Relaxed structures: amorphous B50N50 at 2.735 g/cm³

A learned potential made each cell by melting and quenching, and DFT then relaxed it at 0 K.

A cell of the glass, at a fixed density (B50N50), relaxed in r2SCAN+rVV10:
100
Lattice="9.0992 0 0 0 9.0992 0 0 0 9.0992" pbc="T T T"
B 4.688 3.531 0.006
N 1.768 5.036 0.169
N 0.74 7.398 0.231
B 2.761 1.881 0.514
N 8.437 4.455 0.509
B 6.086 0.306 0.59
N 6.089 3.534 0.564
N 5.98 7.967 0.794
B 0.171 8.661 0.83
B 1.104 6.232 0.903
N 3.643 2.897 0.981
N 3.511 8.072 1.045
B 6.662 2.449 1.204
B 9 3.256 1.41
B 2.41 4.043 1.396
N 2.136 1.01 1.506
N 5.891 1.248 1.575
B 4.786 7.52 1.57
N 8.017 2.355 1.794
B 8.302 5.323 1.805
N 1.234 3.258 1.853
B 2.699 8.907 1.925
N 8.622 8.897 2.05
N 0.448 5.98 2.166
N 3.397 4.552 2.386
B 4.04 3.232 2.46
N 7.049 5.368 2.482
B 1.691 2.033 2.606
N 4.851 6.665 2.698
B 8.374 1.228 2.758
B 3.611 5.824 2.918
B 5.852 1.518 3.047
B 6.316 6.583 2.954
N 5.441 3.049 3.163
B 6.392 4.3 3.244
B 8.329 8.076 3.25
N 3.053 2.22 3.414
B 1.13 5.886 3.459
N 2.625 8.843 3.475
N 0.623 1.526 3.592
N 2.51 6.402 3.593
N 6.931 7.703 3.551
B 3.587 0.858 3.671
N 7.189 1.151 3.811
N 4.966 0.626 3.938
B 1.201 0.214 4.185
B 2.927 7.589 4.276
N 0.199 8.181 4.274
B 6.321 8.842 4.314
N 0.42 5.279 4.497
N 6.297 4.509 4.627
B 2.883 3.013 4.675
B 5.313 3.391 4.689
B 0.534 2.352 4.887
B 7.237 1.952 5.048
N 3.973 3.76 5.101
B 8.474 5.622 5.121
N 1.645 3.108 5.346
B 5.078 0.96 5.584
N 8.407 2.473 5.631
B 6.203 5.555 5.6
N 3.364 7.759 5.62
B 0.605 8.183 5.649
N 1.442 0.246 5.699
N 5.917 2.255 5.662
N 6.07 8.902 5.842
B 3.845 4.813 6.007
N 7.495 6.149 5.951
N 4.891 5.824 6.06
N 3.789 1.013 6.313
B 2.787 9.006 6.286
B 1.549 4.025 6.468
B 4.229 7.044 6.493
B 8.294 3.34 6.83
N 0.423 7.296 6.784
N 2.65 4.876 6.852
B 8.118 6.992 6.894
B 5.92 2.846 7.064
B 6.469 8.846 7.172
B 3.645 1.933 7.384
N 0.399 3.989 7.354
N 7.075 3.608 7.463
N 4.694 2.794 7.77
N 7.444 7.881 7.826
N 2.313 8.563 7.838
N 4.347 7.239 7.922
B 1.142 7.669 7.94
B 1.519 0.725 8.186
N 2.415 1.848 8.23
B 7.938 0.235 8.311
N 6.585 0.759 8.294
B 2.879 5.051 8.253
B 5.045 5.966 8.468
N 0.147 0.58 8.726
B 0.479 4.488 8.674
N 6.463 5.812 8.688
B 3.44 8.022 8.69
B 6.989 4.364 8.847
N 4.179 4.962 8.804
B 6.683 7.168 8.951

A cell of the glass, at a fixed density (B50N50), relaxed in r2SCAN+rVV10:
100
Lattice="9.0992 0 0 0 9.0992 0 0 0 9.0992" pbc="T T T"
B 7.341 2.887 0.009
B 7.497 5.413 0.157
N 3.711 6.03 0.231
B 3.835 0.859 0.289
B 4.751 3.16 0.334
B 5.033 5.536 0.355
B 2.617 4.962 0.491
N 1.269 8.56 0.55
N 3.756 8.51 0.566
B 0.383 0.692 0.725
N 4.762 1.797 0.901
B 0.152 7.245 0.907
N 5.313 4.277 1.037
N 6.668 0.239 1.104
B 2.515 8.29 1.345
B 6.062 1.522 1.39
N 0.916 6.024 1.476
N 7.047 2.7 1.564
N 2.712 4.029 1.657
B 9.079 4.882 1.723
N 7.592 5.235 1.705
N 0.306 3.505 1.933
B 1.683 3.079 2.005
B 6.433 4.093 1.993
N 8.266 7.608 2.011
N 8.893 0.977 2.072
B 7.725 8.978 2.141
B 8.391 2.462 2.304
B 7.334 6.573 2.405
N 1.958 1.778 2.685
B 1.588 6.528 2.706
N 2.393 7.754 2.669
B 3.569 4.183 2.853
B 0.904 0.909 3.111
N 6.25 6.776 3.349
B 3.213 1.714 3.409
N 3.948 5.426 3.515
N 3.888 2.954 3.572
N 6.105 4.154 3.587
N 7.316 9.054 3.682
N 1.529 5.819 3.935
B 3.02 8.246 3.912
N 8.027 2.538 3.989
B 5.384 5.584 3.959
N 3.567 0.471 4.071
B 7.032 1.387 4.117
B 7.43 3.975 4.09
B 6.308 7.973 4.119
B 5.191 3.016 4.335
B 0.665 4.779 4.272
N 8.308 5.047 4.347
N 0.669 0.148 4.35
N 5.732 1.619 4.36
B 8.516 8.479 4.362
B 2.901 5.837 4.56
N 1.121 3.529 4.79
B 4.775 0.624 4.95
N 3.138 7.292 5.096
B 9.007 2.876 5.191
N 5.448 8.341 5.272
N 8.166 7.491 5.434
N 5.298 5.865 5.549
B 8.269 6.027 5.471
B 2.286 3.51 5.628
B 4.583 7.133 5.71
B 0.816 0.271 5.828
N 5.147 3.416 5.8
N 2.991 4.848 5.895
B 4.563 4.714 5.954
N 8.597 0.495 6.466
N 2.506 2.492 6.547
B 7.806 8.465 6.516
N 4.555 1.023 6.559
N 8.585 2.902 6.563
B 2.596 7.673 6.599
N 8.664 5.461 6.705
N 1.955 9.091 6.75
B 3.02 1.168 6.903
B 4.869 2.546 6.858
B 5.208 8.726 6.857
B 8.36 4.136 7.24
B 2.271 5.256 7.196
N 1.71 6.61 7.264
N 4.147 7.673 7.269
B 8.428 1.666 7.423
B 0.288 6.384 7.583
N 6.705 8.442 7.639
B 2.855 3 7.944
N 4.369 3.259 8.054
N 7.125 1.747 8.246
B 1.579 0.456 8.299
N 2.13 4.338 8.304
B 7.006 7.179 8.386
N 2.804 1.38 8.519
N 0.343 1.251 8.553
N 7.816 4.122 8.584
N 8.501 6.799 8.713
B 6.866 0.449 8.772
B 3.872 7.386 8.75
N 6.239 6.182 8.927

A cell of the glass, at a fixed density (B50N50), relaxed in r2SCAN+rVV10:
100
Lattice="9.0992 0 0 0 9.0992 0 0 0 9.0992" pbc="T T T"
N 3.869 3.33 0.208
N 7.831 5.018 0.332
B 0.189 5.183 0.292
N 4.413 7.547 0.313
B 5.77 7.983 0.432
B 3.288 2.05 0.488
B 3.95 6.11 0.466
N 5.391 5.395 0.726
N 1.024 3.993 0.967
B 4.866 3.996 0.999
B 0.651 7.352 1.018
N 0.936 8.769 1.008
N 5.766 0.285 1.105
N 2.961 5.683 1.593
N 3.517 1.358 1.711
B 7.65 4.548 1.693
B 2.34 4.363 1.766
B 0.296 3.005 1.898
B 4.512 0.473 2.037
B 0.35 0.64 1.959
B 6.928 9.049 1.985
N 1.013 1.857 2.267
N 8.079 3.346 2.266
N 0.033 6.861 2.276
N 5.205 3.843 2.36
B 5.564 5.317 2.397
B 7.659 6.865 2.446
N 8.126 0.51 2.46
N 6.591 7.787 2.561
N 7.118 5.534 2.7
B 2.429 1.961 2.751
N 2.783 3.47 2.806
B 3.233 6.132 2.919
B 5.223 7.564 3.078
N 4.696 6.275 3.16
N 4.452 8.782 3.23
B 4.172 3.473 3.302
B 7.409 3.099 3.548
B 0.752 6.484 3.493
B 7.566 0.747 3.84
N 6.748 1.923 3.936
N 2.122 6.24 3.871
N 2.559 1.152 4.032
B 7.812 5.366 4.037
B 3.378 0.012 4.162
N 4.593 3.102 4.619
N 7.63 4.115 4.584
N 8.766 6.364 4.583
B 5.604 2.095 4.806
N 7.43 8.863 4.857
B 2.533 5.667 5.332
B 8.408 7.794 5.271
B 2.191 1.482 5.368
N 3.18 8.326 5.378
N 2.392 4.161 5.488
N 0.583 8.516 5.462
B 6.222 8.956 5.601
B 4.244 7.403 5.736
B 1.825 7.847 5.733
N 5.46 1.049 5.788
B 3.659 3.346 5.761
N 3.904 6.07 5.798
B 7.991 3.975 5.993
N 5.646 7.708 6.046
B 0.117 6.024 6.126
N 1.091 1.572 6.322
N 3.256 1.911 6.376
N 1.558 6.518 6.392
B 0.328 0.393 6.485
B 1.409 4.078 6.488
N 0.064 4.61 6.491
B 6.504 6.72 6.599
N 7.972 7.008 6.626
B 4.4 1.104 6.724
N 7.006 3.441 6.87
N 4.399 3.959 6.98
B 5.807 4.191 7.028
B 4.305 5.531 7.07
B 2.117 2.06 7.341
N 5.913 5.634 7.382
N 8.566 0.06 7.688
N 1.948 3.544 7.737
B 7.92 7.868 7.867
B 1.996 6.679 8.003
N 4.557 0.561 8.09
B 7.517 2.847 8.072
B 3.313 4.103 8.149
N 3.298 5.677 8.246
N 2.406 8.206 8.161
B 8.187 1.225 8.444
N 8.853 2.495 8.493
B 3.775 8.458 8.532
N 6.826 1.714 8.642
N 2.087 1.575 8.803
B 1.093 2.955 8.827
B 5.674 0.977 8.876
B 6.583 5.844 8.913
N 6.928 7.411 8.882
B 1.749 0.099 9.014
N 0.831 6.435 8.998
